Relaxed structures from a DFT study of these cases:
- the reaction O-H* + Ru(tmm)(CO)3 → O-Ru(CO)3(tmm·H)* (Ru(tmm)(CO)3 = tricarbonyl(trimethylenemethane)ruthenium) at a full inhibitor layer of acetylacetone (enol) (bound by Hacac + OH* → C5H7O2* + H2O; 3.3 per nm²), less one molecule per cell, on amorphous HfO2 with 6.7 OH per nm²
- the reaction [C5H7O2]* + Ru(tmm)(CO)3 → [C5H7O2]Ru(tmm)(CO)2* + CO (Ru(tmm)(CO)3 = tricarbonyl(trimethylenemethane)ruthenium) at a full inhibitor layer of acetylacetone (enol) (bound by Hacac + OH* → C5H7O2* + H2O; 3.3 per nm²), less one molecule per cell, on amorphous HfO2 with 6.7 OH per nm²
- tricarbonyl(trimethylenemethane)ruthenium adsorbed on a full inhibitor layer of acetylacetone (enol) (bound by Hacac + OH* → C5H7O2* + H2O; 3.3 per nm²), less one molecule per cell, on amorphous HfO2 with 6.7 OH per nm²
- the reaction Ru(tmm)(CO)3 → Ru(tmm)(CO)2* + CO (Ru(tmm)(CO)3 = tricarbonyl(trimethylenemethane)ruthenium) at a full inhibitor layer of acetylacetone (enol) (bound by Hacac + OH* → C5H7O2* + H2O; 3.3 per nm²), less one molecule per cell, on amorphous HfO2 with 6.7 OH per nm²
- tricarbonyl(trimethylenemethane)ruthenium adsorbed on a full inhibitor layer of acetylacetone (enol) (bound by Hacac + OH* → C5H7O2* + H2O; 3.3 per nm²) on amorphous HfO2 with 6.7 OH per nm²
- the reaction [C5H7O2]* + Ru(tmm)(CO)3 → [C5H7O2]Ru(tmm)(CO)2* + CO (Ru(tmm)(CO)3 = tricarbonyl(trimethylenemethane)ruthenium) at a full inhibitor layer of acetylacetone (enol) (bound by Hacac + OH* → C5H7O2* + H2O; 3.3 per nm²) on amorphous HfO2 with 6.7 OH per nm²
- the reaction O-H* + Ru(tmm)(CO)3 → O-Ru(CO)3(tmm·H)* (Ru(tmm)(CO)3 = tricarbonyl(trimethylenemethane)ruthenium) at a full inhibitor layer of acetylacetone (enol) (bound by Hacac + OH* → C5H7O2* + H2O; 3.3 per nm²) on amorphous HfO2 with 6.7 OH per nm²
- the reaction Ru(tmm)(CO)3 → Ru(tmm)(CO)2* + CO (Ru(tmm)(CO)3 = tricarbonyl(trimethylenemethane)ruthenium) at a full inhibitor layer of acetylacetone (enol) (bound by Hacac + OH* → C5H7O2* + H2O; 3.3 per nm²) on amorphous HfO2 with 6.7 OH per nm²

They can include metastable forms and reference structures, such as a clean host or a free molecule. Learned potentials proposed many of the starting structures, and made any amorphous part.

A slab (C22H38Hf28O69Ru), relaxed in r2SCAN+rVV10 with the first 49 atoms held:
158
Lattice="11.0452 0 0 -0.3012 10.8186 0 0 0 32.5" pbc="T T F"
H 3.936 6.808 6
O 4.147 7.473 6.655
H 0.503 1.544 7.021
H 2.618 3.776 7.005
O 1.034 0.885 7.479
O 1.971 3.436 7.627
H 6.892 8.544 7.691
O 1.544 9.102 7.869
O 9.528 8.735 8.066
Hf 3.057 7.979 8.209
H 4.377 10.627 8.22
O 2.018 6.307 8.3
O 4.565 9.685 8.312
O 6.901 8.257 8.61
Hf -0.088 9.996 8.559
O 10.165 4.413 8.75
Hf 2.333 1.742 8.914
O 4.261 1.958 8.916
Hf 1.026 4.792 8.981
H 6.879 6.044 8.958
O 9.872 0.572 9.287
O 6.962 5.309 9.578
O 7.571 2.533 9.751
Hf 8.725 8.243 9.782
O 1.72 0.124 9.932
Hf 5.617 9.168 10.042
O 1.548 3.061 10.13
Hf 8.717 4.309 10.109
O 3.958 7.954 10.117
Hf 5.618 2.347 10.356
O 9.403 6.454 10.389
O 10.53 9.066 10.431
O 5.564 0.263 10.567
Hf 8.797 1.012 10.78
O 7.66 9.826 10.836
O 0.983 5.385 10.872
O 5.046 4.194 10.951
O 6.887 7.56 10.973
O 9.74 2.813 11.216
Hf 6.206 5.764 11.69
O 1.466 8.172 11.661
Hf 0.733 10.249 11.7
Hf -0.152 6.857 11.828
Hf 0.517 3.438 11.92
O 7.726 4.499 11.956
O 4.279 2.079 12.061
O 6.846 1.814 12.203
Hf 3.387 7.977 12.179
O 5.192 9.052 12.168
O 9.99 0.173 12.238
O 1.017 1.499 12.357
O 4.188 6.149 12.369
O 10.273 5.038 12.61
O 2.792 10.189 12.577
Hf 5.137 0.313 12.678
Hf 7.378 8.707 12.744
Hf 4.048 3.931 12.83
O 9.423 8.125 12.792
O 2.065 4.089 13.166
O 6.848 6.877 13.462
O 6.679 10.465 13.504
Hf 7.426 3.183 13.583
O 5.794 4.4 13.624
O 0.444 9.917 13.713
O 0.437 6.827 13.891
Hf 10.76 1.079 13.97
O 8.835 1.772 14.206
O -0.038 3.143 14.196
O 3.031 8.112 14.261
O 4.378 0.167 14.61
O 3.845 2.749 14.62
Hf 10.272 5.111 14.599
Hf 10.158 8.626 14.715
Hf 2.231 10.099 14.72
O 8.279 4.738 14.889
O 7.924 8.749 14.871
O 6.497 1.935 15.026
H 5.498 5.51 15.022
O 1.522 1.211 15.093
Hf 1.934 3.294 15.082
Hf 7.864 0.22 15.155
O 3.261 5.208 15.317
Hf 1.913 6.802 15.346
O 9.599 10.532 15.349
Hf 7.558 6.709 15.372
O 9.581 6.847 15.557
O 0.81 4.971 15.838
O 0.98 8.606 15.812
O 5.702 5.949 15.893
Hf 4.812 1.606 16.058
H 5.516 9.813 16.357
O 5.954 10.665 16.454
H 6.438 3.742 16.577
O 2.864 10.792 16.809
O 5.567 3.511 16.917
O 8.423 1.501 17.015
O 3.041 3.076 16.967
Hf 4.19 5.05 17.087
H 0.554 0.22 17.226
O 2.782 6.723 17.275
O 7.553 7.559 17.341
C 8.759 2.372 17.713
H 0.639 9.415 17.693
H 2.657 2.88 17.833
C 2.228 10.81 17.946
H 2.716 7.347 17.999
C 0.784 10.456 17.985
C 8.402 8.18 18.066
H 7.192 9.977 18.057
H 8.95 10.234 18.077
O 9.284 5.373 18.187
O 5.088 1.348 18.278
O 5.184 6.38 18.446
C 8.135 9.61 18.452
H 0.878 5.407 18.57
C 10.008 6.32 18.61
C 9.596 7.659 18.561
H 10.245 8.374 19.048
H 0.365 10.656 18.969
C 3.15 0.327 19.137
O 1.052 2.532 19.115
C -0.03 2.944 19.089
Ru 9.222 3.451 19.121
O 3.509 4.404 19.077
C 4.43 0.893 19.25
C 0.295 6.035 19.246
H 6.402 3.19 19.337
H 5.589 8.796 19.256
H 0.845 6.952 19.452
H 8.144 9.712 19.541
C 4.943 6.807 19.619
C 7.115 3.851 19.813
H 6.907 4.914 19.763
H 2.578 0.195 20.044
C 5.674 8.042 20.04
H 6.737 7.805 20.141
H 7.814 1.294 20.163
C 3.501 4.933 20.233
H 0.156 5.485 20.179
C 4.093 6.165 20.522
C 5.041 0.987 20.619
C 8.493 2.024 20.583
H 5.918 0.337 20.656
H 5.388 2.002 20.816
C 8.011 3.368 20.805
H 2.446 3.223 20.967
H 5.308 8.436 20.987
C 9.037 4.269 21.223
H 8.816 5.332 21.237
H 9.247 1.631 21.256
C 2.842 4.163 21.341
H 4.345 0.673 21.396
H 4.001 6.563 21.523
H 2.032 4.752 21.778
C 9.298 8.171 21.787
H 9.787 3.92 21.924
O 10.398 8.043 21.997
H 3.563 3.971 22.139

A slab (C21H38Hf28O68Ru), relaxed in r2SCAN+rVV10 with the first 49 atoms held:
156
Lattice="11.0452 0 0 -0.3012 10.8186 0 0 0 32.5" pbc="T T F"
H 3.936 6.808 6
O 4.147 7.473 6.655
H 0.503 1.544 7.021
H 2.618 3.776 7.005
O 1.034 0.885 7.479
O 1.971 3.436 7.627
H 6.892 8.544 7.691
O 1.544 9.102 7.869
O 9.528 8.735 8.066
Hf 3.057 7.979 8.209
H 4.377 10.627 8.22
O 2.018 6.307 8.3
O 4.565 9.685 8.312
O 6.901 8.257 8.61
Hf -0.088 9.996 8.559
O 10.165 4.413 8.75
Hf 2.333 1.742 8.914
O 4.261 1.958 8.916
Hf 1.026 4.792 8.981
H 6.879 6.044 8.958
O 9.872 0.572 9.287
O 6.962 5.309 9.578
O 7.571 2.533 9.751
Hf 8.725 8.243 9.782
O 1.72 0.124 9.932
Hf 5.617 9.168 10.042
O 1.548 3.061 10.13
Hf 8.717 4.309 10.109
O 3.958 7.954 10.117
Hf 5.618 2.347 10.356
O 9.403 6.454 10.389
O 10.53 9.066 10.431
O 5.564 0.263 10.567
Hf 8.797 1.012 10.78
O 7.66 9.826 10.836
O 0.983 5.385 10.872
O 5.046 4.194 10.951
O 6.887 7.56 10.973
O 9.74 2.813 11.216
Hf 6.206 5.764 11.69
O 1.466 8.172 11.661
Hf 0.733 10.249 11.7
Hf -0.152 6.857 11.828
Hf 0.517 3.438 11.92
O 7.726 4.499 11.956
O 4.279 2.079 12.061
O 6.846 1.814 12.203
Hf 3.387 7.977 12.179
O 5.192 9.052 12.168
O 9.989 0.174 12.238
O 1.018 1.499 12.357
O 4.187 6.149 12.369
O 10.272 5.037 12.609
O 2.793 10.189 12.577
Hf 5.135 0.313 12.678
Hf 7.376 8.706 12.745
Hf 4.048 3.932 12.83
O 9.421 8.124 12.793
O 2.065 4.089 13.166
O 6.848 6.877 13.462
O 6.677 10.464 13.507
Hf 7.426 3.183 13.582
O 5.794 4.4 13.624
O 0.443 9.917 13.712
O 0.439 6.825 13.889
Hf 10.758 1.08 13.969
O 8.834 1.774 14.209
O -0.038 3.143 14.194
O 3.031 8.112 14.261
O 4.377 0.168 14.611
O 3.844 2.749 14.621
Hf 10.273 5.111 14.598
Hf 10.157 8.626 14.713
Hf 2.23 10.099 14.721
O 8.28 4.737 14.891
O 7.924 8.747 14.875
O 6.496 1.936 15.028
H 5.495 5.519 15.021
O 1.521 1.211 15.094
Hf 1.933 3.294 15.082
Hf 7.86 0.222 15.158
O 3.262 5.21 15.316
Hf 1.911 6.802 15.344
O 9.598 10.533 15.348
Hf 7.562 6.707 15.373
O 9.586 6.847 15.558
O 0.81 4.97 15.836
O 0.979 8.607 15.81
O 5.702 5.954 15.893
Hf 4.811 1.608 16.058
H 5.514 9.817 16.359
O 5.953 10.668 16.459
H 6.437 3.742 16.577
O 2.858 10.786 16.809
O 5.565 3.513 16.918
O 8.415 1.503 17.02
O 3.036 3.082 16.968
Hf 4.19 5.056 17.085
H 0.546 0.187 17.211
O 2.769 6.716 17.278
O 7.576 7.516 17.349
C 8.757 2.352 17.74
H 0.633 9.395 17.721
H 2.655 2.885 17.835
H 8.901 10.182 17.825
C 2.219 10.803 17.944
H 2.706 7.343 17.999
C 0.775 10.444 17.985
C 8.416 8.141 18.084
H 7.176 9.917 18.112
O 9.299 5.338 18.203
O 5.076 1.352 18.279
O 5.171 6.407 18.439
C 8.174 9.593 18.391
H 0.888 5.389 18.575
C 10.012 6.283 18.649
C 9.587 7.619 18.623
H 0.352 10.665 18.962
C 3.139 0.324 19.135
O 1.057 2.521 19.146
C -0.03 2.918 19.125
O 3.536 4.399 19.08
H 10.219 8.33 19.138
C 4.415 0.898 19.249
Ru 9.221 3.424 19.152
H 6.398 3.192 19.345
C 0.306 5.998 19.27
H 5.505 8.837 19.263
H 8.365 9.806 19.445
H 0.85 6.917 19.486
C 4.939 6.821 19.618
H 6.914 4.919 19.742
C 7.112 3.856 19.816
H 2.564 0.196 20.041
C 5.644 8.076 20.032
H 6.717 7.875 20.089
H 7.783 1.298 20.216
C 3.538 4.919 20.24
H 0.182 5.43 20.194
C 4.118 6.156 20.531
C 5.018 1.003 20.621
C 8.466 2.029 20.629
H 5.893 0.35 20.67
H 5.367 2.018 20.811
C 7.994 3.381 20.825
H 2.505 3.194 20.969
H 5.295 8.445 20.995
C 9.024 4.277 21.242
H 8.823 5.344 21.237
H 9.209 1.64 21.316
H 4.316 0.699 21.396
C 2.906 4.129 21.35
H 4.031 6.546 21.536
H 2.105 4.708 21.816
H 9.763 3.927 21.953
H 3.647 3.926 22.127
